Relaxed structures from a DFT study of the etch step (*N)2(*NH)Si(OH) + HF(g) + H2O(g) → (*N)2(*NH)SiF + H2O(g) + H2O(g) (HF replacing OH, with H2O as the proton's relay) on β-Si3N4(0001) with 6.0 NH2 and 6.0 NH per nm²

They can include metastable forms, forms that only their symmetry keeps from distorting, and reference structures, such as a clean host or a free molecule. Many lattices were held, and may come from another functional. Learned potentials proposed many of the starting structures, and made any amorphous part.

A slab (1 F, 47 H, 68 N, 2 O and 45 Si atoms), relaxed in r2SCAN+rVV10 with the first 60 atoms held:
163
Lattice="13.1581 0 0 -6.5791 11.3953 0 0 0 25" pbc="T T F"
H 10.907 0.976 6
H 6.859 1.361 6
H 1.971 1.461 6
H 4.328 4.775 6
H 0.28 5.159 6
H 8.55 5.26 6
H -2.251 8.573 6
H 6.859 8.958 6
H 1.971 9.058 6
H 4.546 1.866 6.36
H -0.657 2.727 6.36
H 9.269 3.005 6.359
H -2.033 5.664 6.36
H 5.922 6.525 6.36
H 2.689 6.803 6.359
H 4.546 9.463 6.36
H -0.657 10.323 6.36
H -3.89 10.602 6.359
N 8.772 0 7.197
Si 10.487 0.212 7.197
Si 7.731 1.379 7.197
Si 1.52 2.207 7.197
N -0.203 2.392 7.197
N 4.609 2.426 7.197
N 8.752 2.779 7.197
N 2.193 3.798 7.197
Si 3.908 4.011 7.197
Si 1.152 5.177 7.197
Si 8.099 6.006 7.197
N -1.97 6.225 7.197
N 6.376 6.191 7.197
N 2.173 6.577 7.197
N -4.386 7.597 7.197
Si -2.672 7.809 7.197
Si 7.731 8.975 7.197
Si 1.52 9.804 7.197
N -0.203 9.989 7.197
N 4.609 10.023 7.197
N -4.406 10.375 7.197
N 4.386 0 8.649
N 10.985 1.02 8.649
N 1.97 1.372 8.649
N 6.783 1.406 8.649
Si 5.059 1.591 8.649
Si -1.152 2.42 8.649
Si 9.251 3.586 8.649
N -2.193 3.799 8.649
N 4.406 4.818 8.649
N 0.203 5.205 8.649
N 8.549 5.171 8.649
Si -1.52 5.389 8.649
Si 5.427 6.218 8.649
Si 2.672 7.384 8.649
N 4.386 7.597 8.649
N -2.173 8.617 8.649
N 1.97 8.969 8.649
N 6.782 9.003 8.649
Si 5.059 9.188 8.649
Si -1.152 10.017 8.649
Si -3.908 11.183 8.649
N 8.772 0.001 10.129
Si 10.493 0.201 10.103
Si 7.74 1.391 10.101
Si 1.503 2.212 10.09
N -0.221 2.392 10.096
N 4.617 2.414 10.094
N 8.758 2.796 10.096
N 2.191 3.799 10.129
Si 3.912 4.001 10.104
Si 1.157 5.191 10.108
Si 8.083 6.005 10.102
N -1.959 6.211 10.097
N 6.358 6.189 10.097
N 2.182 6.591 10.092
N 8.771 7.596 10.131
Si -2.665 7.795 10.1
Si 7.737 8.985 10.102
Si 1.509 9.805 10.101
N -0.217 9.988 10.092
N 4.619 10.011 10.094
N -4.393 10.383 10.094
N 1.95 1.371 11.533
Si -3.903 11.2 11.544
N 4.39 0.001 11.647
N 10.986 1.002 11.557
N 6.795 1.419 11.554
Si 5.078 1.591 11.553
Si -1.168 2.406 11.556
Si 9.244 3.606 11.558
N 4.406 4.798 11.561
N 0.221 5.215 11.564
N 8.531 5.18 11.558
Si -1.495 5.383 11.56
Si 5.412 6.204 11.559
Si 2.669 7.399 11.554
N 4.389 7.6 11.644
N -2.174 8.607 11.553
N 1.956 8.975 11.553
N 6.799 9.036 11.561
Si 5.074 9.188 11.558
Si -1.157 10.005 11.553
N -2.193 3.798 11.652
N -0.156 2.398 12.937
N 4.558 2.456 12.932
N 8.748 2.73 12.939
N 6.42 6.221 12.938
N -2.025 6.251 12.934
N 2.174 6.52 12.924
N -0.154 10.017 12.934
N 4.565 10.054 12.94
Si 10.479 0.232 13.03
Si 7.725 1.363 13.017
Si 1.534 2.221 12.978
Si 3.89 4.03 13.032
Si 8.114 6.018 13.018
Si -2.68 7.82 13.011
Si 7.718 8.972 13.027
Si 1.542 9.803 13.019
N -4.389 10.351 12.973
Si 1.141 5.168 13.051
N 8.771 0 13.181
N 2.185 3.786 13.188
N -4.388 7.614 13.177
H 9.512 2.676 13.616
H -2.445 5.62 13.618
H 2.898 6.519 13.642
H 6.068 6.881 13.632
H 4.15 9.419 13.624
H -3.565 10.167 13.56
H -0.493 10.697 13.616
H 4.232 1.821 13.654
H -0.538 2.984 13.674
H 1.941 0.337 14.021
O 2.034 1.299 14.265
N 10.892 1.134 14.435
N 6.72 1.299 14.426
N 4.321 4.911 14.443
N 8.685 5.192 14.422
N -2.246 8.744 14.409
N 6.719 8.91 14.429
N 2.094 8.968 14.424
N 0.238 5.224 14.491
H -1.261 8.941 14.535
H 6.105 2.085 14.588
H 8.387 4.235 14.554
H 5.295 5.109 14.621
H -0.549 5.848 14.565
H 1.759 8.027 14.585
H 6.05 9.656 14.562
H 11.846 1.359 14.679
H 0.201 4.468 15.16
H 10.354 0.92 15.264
H 7.22 1.053 15.271
H 3.82 4.647 15.283
H 8.634 5.72 15.283
H -2.665 8.41 15.268
H 7.215 8.701 15.287
H 2.081 9.514 15.275
H 2.221 1.888 15.761
F -0.264 2.816 16.28
H 0.671 2.644 16.514
O 2.148 2.371 16.632
H 2.362 1.73 17.316

A slab (1 F, 47 H, 68 N, 2 O and 45 Si atoms), relaxed in r2SCAN+rVV10 with the first 60 atoms held:
163
Lattice="13.1581 0 0 -6.5791 11.3953 0 0 0 25" pbc="T T F"
H 10.907 0.976 6
H 6.859 1.361 6
H 1.971 1.461 6
H 4.328 4.775 6
H 0.28 5.159 6
H 8.55 5.26 6
H -2.251 8.573 6
H 6.859 8.958 6
H 1.971 9.058 6
H 4.546 1.866 6.36
H -0.657 2.727 6.36
H 9.269 3.005 6.359
H -2.033 5.664 6.36
H 5.922 6.525 6.36
H 2.689 6.803 6.359
H 4.546 9.463 6.36
H -0.657 10.323 6.36
H -3.89 10.602 6.359
N 8.772 0 7.197
Si 10.487 0.212 7.197
Si 7.731 1.379 7.197
Si 1.52 2.207 7.197
N -0.203 2.392 7.197
N 4.609 2.426 7.197
N 8.752 2.779 7.197
N 2.193 3.798 7.197
Si 3.908 4.011 7.197
Si 1.152 5.177 7.197
Si 8.099 6.006 7.197
N -1.97 6.225 7.197
N 6.376 6.191 7.197
N 2.173 6.577 7.197
N -4.386 7.597 7.197
Si -2.672 7.809 7.197
Si 7.731 8.975 7.197
Si 1.52 9.804 7.197
N -0.203 9.989 7.197
N 4.609 10.023 7.197
N -4.406 10.375 7.197
N 4.386 0 8.649
N 10.985 1.02 8.649
N 1.97 1.372 8.649
N 6.783 1.406 8.649
Si 5.059 1.591 8.649
Si -1.152 2.42 8.649
Si 9.251 3.586 8.649
N -2.193 3.799 8.649
N 4.406 4.818 8.649
N 0.203 5.205 8.649
N 8.549 5.171 8.649
Si -1.52 5.389 8.649
Si 5.427 6.218 8.649
Si 2.672 7.384 8.649
N 4.386 7.597 8.649
N -2.173 8.617 8.649
N 1.97 8.969 8.649
N 6.782 9.003 8.649
Si 5.059 9.188 8.649
Si -1.152 10.017 8.649
Si -3.908 11.183 8.649
N 8.777 0.001 10.132
Si 10.498 0.201 10.105
Si 7.739 1.386 10.102
Si 1.509 2.213 10.092
N -0.219 2.388 10.098
N 4.615 2.415 10.1
N 8.761 2.79 10.096
N 2.191 3.802 10.115
Si 3.91 4.005 10.1
Si 1.159 5.192 10.101
Si 8.085 6.008 10.1
N -1.963 6.208 10.095
N 6.36 6.187 10.094
N 2.18 6.593 10.094
N -4.386 7.595 10.127
Si -2.666 7.794 10.101
Si 7.737 8.984 10.101
Si 1.509 9.805 10.102
N -0.216 9.99 10.094
N 4.62 10.011 10.095
N -4.402 10.388 10.091
N 1.971 1.384 11.537
Si 9.252 3.607 11.55
N 4.395 4.813 11.55
Si -1.167 10 11.549
N 10.995 1.001 11.566
N 6.797 1.402 11.561
Si 5.073 1.579 11.552
Si -1.153 2.404 11.566
N 0.22 5.217 11.554
N 8.538 5.177 11.552
Si -1.497 5.39 11.561
Si 5.414 6.206 11.556
Si 2.666 7.4 11.557
N 4.385 7.597 11.649
N -2.172 8.599 11.551
N 1.954 8.976 11.555
N 6.792 9.002 11.55
Si 5.077 9.181 11.555
Si -3.915 11.193 11.552
N -2.194 11.389 11.642
N -2.185 3.796 11.666
N 4.577 2.462 12.931
N 8.735 2.733 12.93
N 6.42 6.202 12.939
N -2.012 6.264 12.934
N 2.158 6.538 12.94
N -0.157 10.004 12.93
N 4.568 10.05 12.937
N -4.425 10.317 12.917
Si 10.475 0.217 13.027
Si 7.734 1.354 13.015
Si 1.556 2.222 12.986
N -0.144 2.407 12.964
Si 3.902 4.032 13.02
Si 1.145 5.166 13.027
Si 8.118 6.008 13.016
Si -2.686 7.833 13.019
Si 7.716 8.957 13.019
Si 1.535 9.792 13.024
N 2.202 3.804 13.13
N 8.77 7.596 13.176
N 2.189 11.384 13.182
H -0.418 3.177 13.584
H -2.408 5.631 13.63
H 2.897 6.52 13.641
H 6.089 6.89 13.619
H 4.184 9.413 13.635
H 9.447 2.785 13.652
H -3.771 10.395 13.69
H -0.578 10.549 13.676
H 4.906 2.012 13.778
O 1.979 1.375 14.347
H 11.652 1.754 14.426
N 4.336 4.886 14.443
N 0.173 5.069 14.425
N 8.681 5.181 14.429
N -2.235 8.72 14.436
N 6.716 8.864 14.423
N 2.082 8.975 14.437
N 10.956 1.022 14.485
H 2.924 1.392 14.527
N 6.77 1.382 14.471
H 8.315 4.257 14.611
H 5.29 5.167 14.61
H -0.544 5.747 14.625
H 1.765 8.033 14.618
H -1.244 8.787 14.631
H 6.078 9.633 14.579
H 6.544 2.297 14.841
H 10.228 1.255 15.147
H 7.139 0.807 15.218
H 0.408 4.482 15.215
H 3.815 4.689 15.285
H 8.672 5.744 15.269
H -2.736 8.431 15.267
H 7.23 8.67 15.274
H 2.146 9.526 15.282
H 0.81 0.592 15.446
H 12.437 0.383 15.57
O 0.093 0.494 16.109
H -0.06 1.951 16.441
F -0.208 2.922 16.527
